Relaxed structures: Pmn21 AgCd2GaS4(010) on R-3m RbErS2(0001)

1 cell of AgCd2GaS4(010) on 4 of RbErS2(0001), with [001] along [1-100]; the film is strained by +4.8% and −1.7% in the plane and −1.2% along its normal. The learned potential PET-MAD placed the film on the substrate, for up to three pairs of terminations. DFT then relaxed up to 6 Å on each side of the interface, with the rest of the substrate held and the rest of the film rigid, and the same atoms of each slab alone.

The interface (8 Ag, 16 Cd, 12 Er, 8 Ga, 12 Rb and 56 S atoms), relaxed in r2SCAN+rVV10:
112
Lattice="-5.9989 -3.4635 0 3.9993 -6.927 0 0 0 64" pbc="T T F"
Rb -0.022 -6.94 6.929
Rb -2.022 -3.477 6.929
S -2.001 -8.079 9.013
S 1.993 -8.083 8.992
S -4.001 -4.616 9.013
S -0.007 -4.62 8.992
Er -0.021 -9.246 10.505
Er -2.021 -5.783 10.505
Er 2.009 -5.767 10.471
Er 0.01 -2.304 10.471
S 0.009 -6.919 11.991
S 3.984 -6.933 11.991
S -1.99 -3.455 11.991
S 1.985 -3.469 11.991
Rb -2 -8.082 14.309
Rb -3.999 -4.618 14.309
Rb 0 -4.618 14.309
Rb -2 -1.154 14.309
S -2 -5.772 16.653
S 2 -5.772 16.653
S -3.999 -2.309 16.653
S 0 -2.309 16.653
Er 0 -6.927 18.113
Er -2 -3.463 18.113
Er 2 -3.464 18.113
Er 0 0 18.113
S -2 -8.082 19.574
S -3.999 -4.618 19.574
S 0 -4.618 19.574
S -2 -1.154 19.574
Rb -2 -5.772 21.918
Rb 2 -5.772 21.918
Rb -3.999 -2.309 21.918
Rb 0 -2.309 21.918
S -2 -10.38 24.254
S -3.996 -6.921 24.254
S -0.014 -6.928 24.256
S -2.011 -3.463 24.254
Er -2.026 -8.088 25.745
Er 2.007 -8.067 25.719
Er -4.021 -4.622 25.738
Er 0.009 -4.607 25.719
S -0.007 -9.229 27.167
S -2.006 -5.766 27.167
S 1.985 -5.773 27.186
S -0.003 -2.303 27.161
Rb -0.053 -6.941 29.299
Rb -1.999 -3.445 29.265
S -1.999 -5.579 32.026
S -3.875 -2.33 32.02
Cd -1.932 -10.35 32.736
Cd -3.981 -6.806 32.732
S -0.323 -2.439 32.846
Ga -2.341 -3.608 33.082
Ag -0.317 -7.063 33.256
S 1.926 -5.759 33.402
S -3.07 -4.022 35.225
Ag 0.689 -1.852 35.198
S -1.415 -7.685 35.552
Ga 2.584 -5.376 35.578
Cd 0.652 -8.79 36.538
S 2.852 -7.441 36.501
Cd -1.339 -5.341 36.536
S 0.93 -4.111 36.501
Cd 3.662 -7.07 38.908
S -2.169 -5.673 38.918
Cd 1.657 -3.593 38.909
S -4.049 -2.42 38.919
Ga -2.388 -3.631 39.918
S -0.388 -2.472 39.919
Ag -0.314 -7.052 40.056
S 1.91 -5.76 40.201
S -3.09 -4.028 42.051
Ag 0.689 -1.865 42.198
S -1.389 -7.669 42.336
Ga 2.611 -5.367 42.334
Cd 0.656 -8.789 43.346
S 2.833 -7.409 43.334
Cd -1.338 -5.337 43.342
S 0.951 -4.156 43.337
Cd 3.662 -7.07 45.724
S -2.169 -5.673 45.734
Cd 1.657 -3.593 45.725
S -4.049 -2.42 45.735
Ga -2.388 -3.631 46.734
S -0.388 -2.472 46.734
Ag -0.314 -7.052 46.872
S 1.91 -5.76 47.017
S -3.09 -4.028 48.866
Ag 0.689 -1.865 49.014
S -1.389 -7.669 49.152
Ga 2.611 -5.367 49.15
S 2.833 -7.409 50.15
Cd 0.656 -8.789 50.162
Cd -1.338 -5.337 50.158
S 0.951 -4.156 50.153
Cd 3.662 -7.07 52.54
S -2.169 -5.673 52.55
Cd 1.657 -3.593 52.541
S -4.049 -2.42 52.551
Ga -2.393 -3.633 53.516
S -0.4 -2.48 53.509
Ag -0.298 -7.041 53.789
S 1.937 -5.748 53.838
S -3.073 -4.023 55.663
Ag 0.662 -1.873 55.85
Ga 2.62 -5.357 56.043
S -1.336 -7.638 56.098
Cd 0.998 -8.523 56.332
Cd -0.938 -5.176 56.332
S 2.975 -7.324 57.062
S 1.092 -4.071 57.064

The strained slab of Pmn21 AgCd2GaS4(010) alone (8 Ag, 16 Cd, 8 Ga and 32 S atoms), relaxed in r2SCAN+rVV10:
64
Lattice="-5.9989 -3.4635 0 3.9993 -6.927 0 0 0 38.4" pbc="T T F"
S -2.093 -5.612 6.669
S -3.977 -2.35 6.668
Cd -2.001 -10.377 7.428
Cd -4.056 -6.818 7.427
S -0.392 -2.457 7.609
Ga -2.434 -3.634 7.681
Ag -0.402 -7.079 7.879
S 1.859 -5.776 8.102
S -3.123 -4.034 9.875
Ag 0.652 -1.856 9.918
S -1.462 -7.694 10.236
Ga 2.538 -5.384 10.257
Cd 0.61 -8.812 11.182
S 2.799 -7.444 11.195
Cd -1.395 -5.339 11.18
S 0.886 -4.129 11.197
Cd 3.644 -7.071 13.575
S -2.187 -5.674 13.585
Cd 1.639 -3.594 13.575
S -4.067 -2.42 13.586
Ga -2.406 -3.632 14.585
S -0.406 -2.473 14.585
Ag -0.332 -7.053 14.723
S 1.892 -5.761 14.867
S -3.108 -4.029 16.717
Ag 0.671 -1.865 16.864
S -1.407 -7.67 17.003
Ga 2.593 -5.368 17.001
Cd 0.638 -8.79 18.013
S 2.815 -7.41 18
Cd -1.356 -5.338 18.008
S 0.933 -4.157 18.003
Cd 3.644 -7.071 20.39
S -2.187 -5.674 20.4
Cd 1.639 -3.594 20.391
S -4.067 -2.42 20.401
Ga -2.406 -3.632 21.401
S -0.406 -2.473 21.401
Ag -0.332 -7.053 21.538
S 1.892 -5.761 21.683
S -3.108 -4.029 23.533
Ag 0.671 -1.865 23.68
S -1.407 -7.67 23.818
Ga 2.593 -5.368 23.817
Cd 0.638 -8.79 24.829
S 2.815 -7.41 24.816
Cd -1.356 -5.338 24.824
S 0.933 -4.157 24.819
Cd 3.644 -7.071 27.206
S -2.187 -5.674 27.216
Cd 1.639 -3.594 27.207
S -4.067 -2.42 27.217
Ga -2.411 -3.634 28.183
S -0.418 -2.481 28.175
Ag -0.316 -7.042 28.455
S 1.919 -5.749 28.504
S -3.091 -4.024 30.329
Ag 0.644 -1.874 30.516
Ga 2.602 -5.358 30.709
S -1.354 -7.639 30.764
Cd 0.98 -8.524 30.998
Cd -0.956 -5.176 30.998
S 2.957 -7.325 31.729
S 1.074 -4.071 31.73
